Relaxed structures: I4/mmm Pt2Si(112) on F-43m YPtSb(110)

4 cells of Pt2Si(112) on 3 of YPtSb(110), with [11-1] along [1-1-2]; the film is strained by +2.1% and −1.4% in the plane and −0.1% along its normal. The learned potential PET-MAD placed the film on the substrate, for up to three pairs of terminations. DFT then relaxed up to 6 Å on each side of the interface, with the rest of the substrate held and the rest of the film rigid, and the same atoms of each slab alone.

The interface (78 Pt, 30 Sb, 24 Si and 30 Y atoms), relaxed in r2SCAN+rVV10:
162
Lattice="4.6425 6.5655 0 -9.285 6.5655 0 0 0 48" pbc="T T F"
Sb -6.965 6.561 7.303
Sb -2.322 6.561 7.303
Sb 2.32 6.561 7.303
Y -2.319 3.272 7.404
Y -6.962 9.838 7.404
Y -2.319 9.838 7.404
Pt -4.64 4.957 7.598
Pt 0.002 4.957 7.598
Pt -4.64 11.523 7.598
Y 0 0.022 9.728
Pt -2.324 1.679 9.708
Sb -0.001 3.266 9.733
Y -4.642 6.588 9.728
Y 0 6.588 9.728
Pt -6.966 8.244 9.708
Pt -2.324 8.244 9.708
Sb -4.643 9.832 9.733
Sb -0.001 9.832 9.733
Y -2.321 3.283 12.045
Y 2.321 3.283 12.045
Pt -4.643 4.924 12.045
Pt 0 4.924 12.045
Sb -6.964 6.566 12.045
Sb -2.321 6.566 12.045
Sb 2.321 6.565 12.045
Y -2.321 9.848 12.045
Pt -4.643 11.49 12.045
Y 0 0 14.367
Pt -2.321 1.641 14.367
Sb -4.643 3.283 14.367
Sb 0 3.283 14.367
Y -4.643 6.566 14.367
Y 0 6.566 14.367
Pt -6.964 8.207 14.367
Pt -2.321 8.207 14.367
Sb -4.643 9.848 14.367
Y -2.321 3.283 16.688
Y 2.321 3.283 16.688
Pt -4.643 4.924 16.688
Pt 0 4.924 16.688
Sb -6.964 6.566 16.688
Sb -2.321 6.566 16.688
Sb 2.321 6.565 16.688
Y -2.321 9.848 16.688
Pt -4.643 11.49 16.688
Y 0 0 19.009
Pt -2.321 1.641 19.009
Sb -4.643 3.283 19.009
Sb 0 3.283 19.009
Y -4.643 6.566 19.009
Y 0 6.566 19.009
Pt -6.964 8.207 19.009
Pt -2.321 8.207 19.009
Sb -4.643 9.848 19.009
Y -2.321 3.283 21.33
Y 2.321 3.283 21.33
Pt -4.643 4.924 21.33
Pt 0 4.924 21.33
Sb -6.964 6.566 21.33
Sb -2.321 6.566 21.33
Sb 2.321 6.565 21.33
Y -2.321 9.848 21.33
Pt -4.643 11.49 21.33
Y 0 0 23.652
Pt -2.321 1.641 23.652
Sb -4.643 3.283 23.652
Sb 0 3.283 23.652
Y -4.643 6.566 23.652
Y 0 6.566 23.652
Pt -6.964 8.207 23.652
Pt -2.321 8.207 23.652
Sb -4.643 9.848 23.652
Y -2.289 3.336 25.928
Sb 2.308 6.595 25.94
Pt -4.639 11.446 25.868
Pt -4.677 4.913 25.955
Pt 0.051 4.958 25.995
Sb -6.934 6.545 25.951
Y -6.947 9.826 26.013
Y -2.355 9.765 26.001
Sb -2.315 6.531 26.068
Pt -2.235 1.685 28.141
Sb -0.039 9.661 28.135
Y -4.662 13.081 28.118
Sb -0.027 3.261 28.251
Pt -7.007 8.105 28.264
Pt -2.229 8.007 28.379
Sb -4.476 9.717 28.358
Y -4.848 6.35 28.492
Y 0.351 6.391 28.549
Pt -5.695 4.06 30.52
Pt 1.125 4.096 30.557
Pt 3.494 7.213 30.633
Si -8.102 8.063 30.552
Si -1.215 8.117 30.602
Pt 1.149 8.826 30.597
Pt -5.794 8.951 30.608
Pt -3.463 12.146 30.561
Si 3.419 4.851 30.688
Si -3.446 4.711 30.797
Pt -1.249 5.644 30.754
Pt -3.477 7.133 30.771
Pt 0.019 2.295 32.615
Si 0.001 4.751 32.611
Pt -6.957 7.252 32.612
Si 2.309 8.046 32.609
Si -4.651 8.101 32.613
Pt -2.302 8.932 32.634
Pt -4.635 10.539 32.632
Si -2.3 11.343 32.562
Pt -2.31 3.902 32.722
Pt -4.661 5.611 32.726
Pt 2.281 5.593 32.702
Pt -0.016 7.259 32.661
Pt -1.15 5.598 34.649
Pt 3.481 7.237 34.642
Pt -3.474 7.262 34.645
Si -8.129 8.052 34.63
Si -1.165 8.066 34.643
Pt -5.809 8.881 34.64
Pt -3.471 12.162 34.615
Pt 1.151 3.931 34.658
Si -3.475 4.775 34.672
Pt 1.154 8.862 34.668
Pt -1.158 10.525 34.659
Si -5.802 11.338 34.652
Pt 0.001 2.31 36.648
Pt -2.325 3.954 36.649
Pt -4.642 5.593 36.648
Pt 2.322 5.593 36.648
Pt -6.968 7.237 36.649
Pt -0.004 7.237 36.649
Pt -2.32 8.876 36.648
Pt -4.646 10.52 36.649
Si 0.001 4.776 36.656
Si -4.642 8.058 36.656
Si 2.322 8.058 36.656
Si -2.32 11.341 36.656
Pt 1.157 3.937 38.628
Pt -1.176 5.586 38.627
Pt -3.485 7.219 38.628
Pt 3.478 7.219 38.628
Pt -5.819 8.868 38.627
Pt 1.145 8.868 38.627
Pt -1.164 10.502 38.628
Pt -3.497 12.151 38.627
Si -3.489 4.763 38.718
Si -8.132 8.045 38.718
Si -1.168 8.045 38.718
Si -5.811 11.328 38.718
Pt -0.047 2.32 40.589
Pt -2.292 3.903 40.584
Pt -4.689 5.603 40.589
Pt 2.275 5.603 40.589
Pt -6.935 7.186 40.584
Pt 0.029 7.186 40.584
Pt -2.368 8.886 40.589
Pt -4.613 10.468 40.584
Si -0.011 4.754 40.698
Si -4.654 8.037 40.698
Si 2.31 8.037 40.698
Si -2.332 11.32 40.698

The strained slab of I4/mmm Pt2Si(112) alone (48 Pt and 24 Si atoms), relaxed in r2SCAN+rVV10:
72
Lattice="4.6425 6.5655 0 -9.285 6.5655 0 0 0 24" pbc="T T F"
Si -3.467 4.721 6.938
Si -8.11 8.003 6.938
Si -1.146 8.003 6.938
Si -5.788 11.286 6.938
Pt 1.236 3.857 7.084
Pt -1.206 5.584 7.084
Pt -3.406 7.14 7.084
Pt 3.557 7.14 7.084
Pt -5.849 8.867 7.084
Pt 1.115 8.867 7.084
Pt -1.085 10.423 7.084
Pt -3.527 12.149 7.084
Pt 0.007 2.264 9.019
Pt -2.299 3.894 9.019
Si 0.014 4.72 8.956
Pt -4.636 5.546 9.019
Pt 2.328 5.546 9.019
Pt -6.941 7.177 9.019
Pt 0.022 7.177 9.019
Si -4.628 8.003 8.956
Si 2.336 8.003 8.956
Pt -2.314 8.829 9.019
Pt -4.62 10.46 9.019
Si -2.307 11.286 8.956
Pt 1.172 3.901 11.001
Si -3.468 4.72 10.982
Pt -1.144 5.539 11.001
Pt -3.471 7.184 11.001
Pt 3.493 7.184 11.001
Si -8.111 8.003 10.982
Si -1.147 8.003 10.982
Pt -5.786 8.822 11.001
Pt 1.178 8.822 11.001
Pt -1.149 10.467 11.001
Si -5.789 11.285 10.982
Pt -3.465 12.104 11.001
Pt 0.016 2.256 12.997
Pt -2.311 3.901 12.998
Si 0.015 4.722 13.005
Pt -4.627 5.539 12.997
Pt 2.337 5.539 12.997
Pt -6.953 7.183 12.998
Pt 0.011 7.183 12.998
Si -4.627 8.005 13.005
Si 2.337 8.005 13.005
Pt -2.306 8.822 12.997
Pt -4.632 10.466 12.998
Si -2.306 11.287 13.005
Pt 1.172 3.883 14.977
Pt -1.161 5.532 14.976
Pt -3.471 7.166 14.977
Pt 3.493 7.166 14.977
Pt -5.804 8.815 14.976
Pt 1.16 8.815 14.976
Pt -1.149 10.448 14.977
Pt -3.483 12.097 14.976
Si -3.475 4.709 15.066
Si -8.117 7.992 15.066
Si -1.154 7.992 15.066
Si -5.796 11.274 15.066
Pt -0.032 2.266 16.938
Pt -2.277 3.849 16.933
Pt -4.675 5.549 16.938
Pt 2.289 5.549 16.938
Pt -6.92 7.132 16.933
Pt 0.044 7.132 16.933
Pt -2.353 8.832 16.938
Pt -4.599 10.415 16.933
Si 0.004 4.701 17.047
Si -4.639 7.983 17.047
Si 2.325 7.983 17.047
Si -2.318 11.266 17.047
